Relaxed structures: SrGe2O5

In SrGe2O5, one Ge atom in 8 (site 1 of 3) was replaced by Al, Si or Sb. All runs used one cell of 32 atoms, in which the atoms and the lattice relaxed.

SrGe2O5 (P-1), relaxed in r2SCAN50:
{"group": "P-1", "cell": {"a": 5.49, "b": 5.558, "c": 6.858, "alpha": 105.48, "beta": 101.57, "gamma": 106.57}, "sites": [["Ge", "1a", 0, 0, 0], ["Ge", "1b", 0, 0, 0.5], ["Ge", "2i", 0.3029, 0.6837, 0.7337], ["O", "2i", 0.0402, 0.9211, 0.2385], ["O", "2i", 0.0833, 0.6987, 0.8819], ["O", "2i", 0.2407, 0.3607, 0.5743], ["O", "2i", 0.2882, 0.8859, 0.583], ["O", "2i", 0.3853, 0.2224, 0.0855], ["Sr", "2i", 0.3433, 0.6774, 0.2247]]}

SrGe2O5 (P-1), relaxed in HSE06:
{"group": "P-1", "cell": {"a": 5.584, "b": 5.624, "c": 6.943, "alpha": 104.85, "beta": 102.32, "gamma": 106.42}, "sites": [["Ge", "1a", 0, 0, 0], ["Ge", "1b", 0, 0, 0.5], ["Ge", "2i", 0.3043, 0.6864, 0.7401], ["O", "2i", 0.0506, 0.9269, 0.2428], ["O", "2i", 0.0868, 0.6992, 0.8885], ["O", "2i", 0.2389, 0.3653, 0.5765], ["O", "2i", 0.2917, 0.8915, 0.5889], ["O", "2i", 0.383, 0.2274, 0.0809], ["Sr", "2i", 0.3409, 0.6737, 0.2332]]}

Al substituting for Ge (site 1 of 3) in SrGe2O5 (P-1), 1 in 8, spin-polarized, relaxed in r2SCAN:
{"group": "P-1", "cell": {"a": 6.693, "b": 7.711, "c": 8.009, "alpha": 69.61, "beta": 86.1, "gamma": 85.37}, "sites": [["Al", "1a", 0, 0, 0], ["Ge", "1h", 0.5, 0.5, 0.5], ["Ge", "2i", 0.1238, 0.5604, 0.1767], ["Ge", "2i", 0.25, 0.747, 0.7486], ["Ge", "2i", 0.374, 0.9411, 0.3221], ["O", "2i", 0.0144, 0.3447, 0.2318], ["O", "2i", 0.0517, 0.2516, 0.8646], ["O", "2i", 0.1396, 0.9352, 0.8198], ["O", "2i", 0.2046, 0.9104, 0.5053], ["O", "2i", 0.2366, 0.5385, 0.3788], ["O", "2i", 0.2567, 0.9644, 0.1246], ["O", "2i", 0.2956, 0.587, 0.9941], ["O", "2i", 0.3637, 0.5572, 0.6808], ["O", "2i", 0.4473, 0.2481, 0.6353], ["O", "2i", 0.4887, 0.1527, 0.2698], ["Sr", "2i", 0.1001, 0.2206, 0.5573], ["Sr", "2i", 0.3942, 0.2798, 0.9471]]}

Al substituting for Ge (site 1 of 3) in SrGe2O5 (P-1), 1 in 8, spin-polarized, relaxed in PBEsol:
{"group": "P-1", "cell": {"a": 6.692, "b": 7.703, "c": 8.015, "alpha": 69.65, "beta": 86.31, "gamma": 85.39}, "sites": [["Al", "1a", 0, 0, 0], ["Ge", "1h", 0.5, 0.5, 0.5], ["Ge", "2i", 0.1241, 0.5604, 0.1771], ["Ge", "2i", 0.2493, 0.7485, 0.7492], ["Ge", "2i", 0.3738, 0.9412, 0.3217], ["O", "2i", 0.0151, 0.3428, 0.2346], ["O", "2i", 0.0538, 0.2517, 0.8642], ["O", "2i", 0.1384, 0.9373, 0.8186], ["O", "2i", 0.2033, 0.9123, 0.5046], ["O", "2i", 0.2349, 0.5393, 0.3816], ["O", "2i", 0.2594, 0.9629, 0.1221], ["O", "2i", 0.2972, 0.585, 0.9952], ["O", "2i", 0.3648, 0.5561, 0.6833], ["O", "2i", 0.4447, 0.248, 0.6355], ["O", "2i", 0.4871, 0.1552, 0.2678], ["Sr", "2i", 0.0988, 0.2203, 0.5585], ["Sr", "2i", 0.3952, 0.2787, 0.9468]]}

Al substituting for Ge (site 1 of 3) in SrGe2O5 (P-1), 1 in 8, spin-polarized, relaxed in r2SCAN50:
{"group": "P-1", "cell": {"a": 6.617, "b": 7.656, "c": 7.879, "alpha": 69.4, "beta": 86.23, "gamma": 85.86}, "sites": [["Al", "1a", 0, 0, 0], ["Ge", "1h", 0.5, 0.5, 0.5], ["Ge", "2i", 0.1235, 0.5616, 0.1779], ["Ge", "2i", 0.2528, 0.7443, 0.7478], ["Ge", "2i", 0.3741, 0.94, 0.3214], ["O", "2i", 0.01, 0.3498, 0.2294], ["O", "2i", 0.0494, 0.2519, 0.8616], ["O", "2i", 0.1401, 0.932, 0.8214], ["O", "2i", 0.2066, 0.9059, 0.5064], ["O", "2i", 0.2407, 0.535, 0.3785], ["O", "2i", 0.2509, 0.9677, 0.1253], ["O", "2i", 0.294, 0.591, 0.9942], ["O", "2i", 0.3667, 0.5592, 0.6793], ["O", "2i", 0.4511, 0.2482, 0.6377], ["O", "2i", 0.4905, 0.1488, 0.2721], ["Sr", "2i", 0.1049, 0.2179, 0.5551], ["Sr", "2i", 0.3891, 0.2831, 0.9487]]}

Al substituting for Ge (site 1 of 3) in SrGe2O5 (P-1), 1 in 8, spin-polarized, relaxed in HSE06:
{"group": "P-1", "cell": {"a": 6.72, "b": 7.765, "c": 7.95, "alpha": 69.6, "beta": 86.46, "gamma": 85.52}, "sites": [["Al", "1a", 0, 0, 0], ["Ge", "1h", 0.5, 0.5, 0.5], ["Ge", "2i", 0.1229, 0.189, 0.5712], ["Ge", "2i", 0.251, 0.7489, 0.7449], ["Ge", "2i", 0.3752, 0.3125, 0.93], ["O", "2i", 0.0125, 0.2166, 0.3649], ["O", "2i", 0.0455, 0.8428, 0.2476], ["O", "2i", 0.1299, 0.8159, 0.9277], ["O", "2i", 0.1996, 0.5012, 0.8886], ["O", "2i", 0.2386, 0.3982, 0.5211], ["O", "2i", 0.2493, 0.11, 0.9829], ["O", "2i", 0.3002, 0.0005, 0.6081], ["O", "2i", 0.382, 0.6889, 0.5651], ["O", "2i", 0.4555, 0.6577, 0.2532], ["O", "2i", 0.4884, 0.286, 0.1329], ["Sr", "2i", 0.1377, 0.5389, 0.2009], ["Sr", "2i", 0.3561, 0.9671, 0.3008]]}

Si substituting for Ge (site 1 of 3) in SrGe2O5 (P-1), 1 in 8, relaxed in r2SCAN:
{"group": "P-1", "cell": {"a": 6.667, "b": 7.672, "c": 7.899, "alpha": 69.99, "beta": 85.66, "gamma": 84.45}, "sites": [["Ge", "1h", 0.5, 0.5, 0.5], ["Ge", "2i", 0.1252, 0.5638, 0.176], ["Ge", "2i", 0.249, 0.7529, 0.7531], ["Ge", "2i", 0.369, 0.9408, 0.3208], ["O", "2i", 0.0165, 0.3514, 0.2209], ["O", "2i", 0.0482, 0.2388, 0.8717], ["O", "2i", 0.1294, 0.9419, 0.8266], ["O", "2i", 0.1996, 0.9099, 0.5084], ["O", "2i", 0.2304, 0.5424, 0.382], ["O", "2i", 0.2548, 0.9622, 0.1184], ["O", "2i", 0.3017, 0.5933, 0.9948], ["O", "2i", 0.3652, 0.5596, 0.6836], ["O", "2i", 0.4489, 0.2491, 0.6376], ["O", "2i", 0.4841, 0.1499, 0.2737], ["Si", "1a", 0, 0, 0], ["Sr", "2i", 0.1045, 0.2204, 0.553], ["Sr", "2i", 0.3888, 0.2802, 0.9501]]}

Si substituting for Ge (site 1 of 3) in SrGe2O5 (P-1), 1 in 8, relaxed in PBEsol:
{"group": "P-1", "cell": {"a": 6.665, "b": 7.667, "c": 7.905, "alpha": 69.98, "beta": 85.87, "gamma": 84.56}, "sites": [["Ge", "1h", 0.5, 0.5, 0.5], ["Ge", "2i", 0.1251, 0.5633, 0.1761], ["Ge", "2i", 0.2487, 0.753, 0.7531], ["Ge", "2i", 0.3686, 0.9413, 0.3204], ["O", "2i", 0.0181, 0.3484, 0.2225], ["O", "2i", 0.0501, 0.2391, 0.8717], ["O", "2i", 0.1289, 0.9438, 0.825], ["O", "2i", 0.1979, 0.9118, 0.5077], ["O", "2i", 0.2283, 0.5433, 0.384], ["O", "2i", 0.256, 0.9616, 0.116], ["O", "2i", 0.3032, 0.5913, 0.9953], ["O", "2i", 0.3647, 0.5572, 0.6854], ["O", "2i", 0.4469, 0.2483, 0.6382], ["O", "2i", 0.4826, 0.1527, 0.2722], ["Si", "1a", 0, 0, 0], ["Sr", "2i", 0.1034, 0.2212, 0.5537], ["Sr", "2i", 0.3899, 0.2794, 0.9497]]}

Si substituting for Ge (site 1 of 3) in SrGe2O5 (P-1), 1 in 8, relaxed in r2SCAN50:
{"group": "P-1", "cell": {"a": 6.588, "b": 7.571, "c": 7.807, "alpha": 69.9, "beta": 85.81, "gamma": 84.57}, "sites": [["Ge", "1h", 0.5, 0.5, 0.5], ["Ge", "2i", 0.1256, 0.5636, 0.1759], ["Ge", "2i", 0.2491, 0.7525, 0.753], ["Ge", "2i", 0.3689, 0.9409, 0.3212], ["O", "2i", 0.013, 0.3537, 0.2221], ["O", "2i", 0.0464, 0.2395, 0.8717], ["O", "2i", 0.1302, 0.9394, 0.8285], ["O", "2i", 0.2019, 0.9092, 0.5087], ["O", "2i", 0.2342, 0.5411, 0.3795], ["O", "2i", 0.2522, 0.9631, 0.1212], ["O", "2i", 0.2993, 0.5939, 0.9944], ["O", "2i", 0.3652, 0.5622, 0.6808], ["O", "2i", 0.4514, 0.2494, 0.6367], ["O", "2i", 0.4873, 0.1478, 0.2727], ["Si", "1a", 0, 0, 0], ["Sr", "2i", 0.1044, 0.2196, 0.5545], ["Sr", "2i", 0.3892, 0.2811, 0.9487]]}

Si substituting for Ge (site 1 of 3) in SrGe2O5 (P-1), 1 in 8, relaxed in HSE06:
{"group": "P-1", "cell": {"a": 6.678, "b": 7.648, "c": 7.905, "alpha": 69.93, "beta": 85.22, "gamma": 85.18}, "sites": [["Ge", "1h", 0.5, 0.5, 0.5], ["Ge", "2i", 0.1252, 0.189, 0.5763], ["Ge", "2i", 0.254, 0.7527, 0.7554], ["Ge", "2i", 0.3701, 0.3062, 0.9277], ["O", "2i", 0.0144, 0.2084, 0.3751], ["O", "2i", 0.0422, 0.8501, 0.2327], ["O", "2i", 0.1114, 0.8176, 0.933], ["O", "2i", 0.1978, 0.5011, 0.8897], ["O", "2i", 0.2316, 0.4044, 0.5276], ["O", "2i", 0.2515, 0.0967, 0.9793], ["O", "2i", 0.3067, 0.0023, 0.6163], ["O", "2i", 0.3896, 0.6921, 0.5714], ["O", "2i", 0.4543, 0.661, 0.2561], ["O", "2i", 0.4848, 0.2843, 0.1277], ["Si", "1a", 0, 0, 0], ["Sr", "2i", 0.141, 0.534, 0.2002], ["Sr", "2i", 0.3464, 0.9698, 0.3051]]}

Sb substituting for Ge (site 1 of 3) in SrGe2O5 (P-1), 1 in 8, relaxed in r2SCAN:
{"group": "P-1", "cell": {"a": 6.771, "b": 7.827, "c": 8.085, "alpha": 69.84, "beta": 85.75, "gamma": 85.49}, "sites": [["Ge", "1h", 0.5, 0.5, 0.5], ["Ge", "2i", 0.1271, 0.5482, 0.1803], ["Ge", "2i", 0.2534, 0.7459, 0.7419], ["Ge", "2i", 0.3837, 0.9424, 0.3243], ["O", "2i", 0.0153, 0.3392, 0.2305], ["O", "2i", 0.0552, 0.2702, 0.851], ["O", "2i", 0.1537, 0.9397, 0.805], ["O", "2i", 0.2051, 0.9043, 0.5], ["O", "2i", 0.2425, 0.5325, 0.3758], ["O", "2i", 0.2816, 0.9628, 0.1207], ["O", "2i", 0.2921, 0.5886, 0.9925], ["O", "2i", 0.3599, 0.5547, 0.6796], ["O", "2i", 0.4471, 0.2497, 0.6349], ["O", "2i", 0.48, 0.158, 0.2805], ["Sb", "1a", 0, 0, 0], ["Sr", "2i", 0.1106, 0.2182, 0.5466], ["Sr", "2i", 0.4051, 0.2836, 0.9453]]}

Sb substituting for Ge (site 1 of 3) in SrGe2O5 (P-1), 1 in 8, relaxed in PBEsol:
{"group": "P-1", "cell": {"a": 6.763, "b": 7.812, "c": 8.095, "alpha": 69.86, "beta": 86.01, "gamma": 85.47}, "sites": [["Ge", "1h", 0.5, 0.5, 0.5], ["Ge", "2i", 0.1271, 0.5471, 0.1803], ["Ge", "2i", 0.2538, 0.7462, 0.742], ["Ge", "2i", 0.3835, 0.9437, 0.3243], ["O", "2i", 0.017, 0.3354, 0.232], ["O", "2i", 0.0577, 0.2705, 0.8517], ["O", "2i", 0.1554, 0.9429, 0.8038], ["O", "2i", 0.2036, 0.907, 0.4998], ["O", "2i", 0.2394, 0.5337, 0.3781], ["O", "2i", 0.2832, 0.9624, 0.119], ["O", "2i", 0.2937, 0.5867, 0.9931], ["O", "2i", 0.3593, 0.5522, 0.6815], ["O", "2i", 0.445, 0.2489, 0.635], ["O", "2i", 0.4781, 0.1618, 0.2783], ["Sb", "1a", 0, 0, 0], ["Sr", "2i", 0.108, 0.22, 0.5478], ["Sr", "2i", 0.4066, 0.2825, 0.9447]]}

Sb substituting for Ge (site 1 of 3) in SrGe2O5 (P-1), 1 in 8, relaxed in HSE06:
{"group": "P-1", "cell": {"a": 6.806, "b": 7.897, "c": 8.024, "alpha": 69.72, "beta": 86.4, "gamma": 85.19}, "sites": [["Ge", "1h", 0.5, 0.5, 0.5], ["Ge", "2i", 0.126, 0.1896, 0.5601], ["Ge", "2i", 0.2492, 0.7423, 0.7432], ["Ge", "2i", 0.3845, 0.3166, 0.9318], ["O", "2i", 0.0144, 0.221, 0.358], ["O", "2i", 0.0493, 0.8344, 0.2637], ["O", "2i", 0.1349, 0.7991, 0.9301], ["O", "2i", 0.2012, 0.4951, 0.8854], ["O", "2i", 0.2467, 0.3896, 0.518], ["O", "2i", 0.2799, 0.1068, 0.9747], ["O", "2i", 0.2936, 0.9965, 0.6043], ["O", "2i", 0.3735, 0.6864, 0.561], ["O", "2i", 0.4515, 0.6503, 0.2539], ["O", "2i", 0.4828, 0.2924, 0.1386], ["Sb", "1a", 0, 0, 0], ["Sr", "2i", 0.1427, 0.5295, 0.1989], ["Sr", "2i", 0.3789, 0.9597, 0.2974]]}
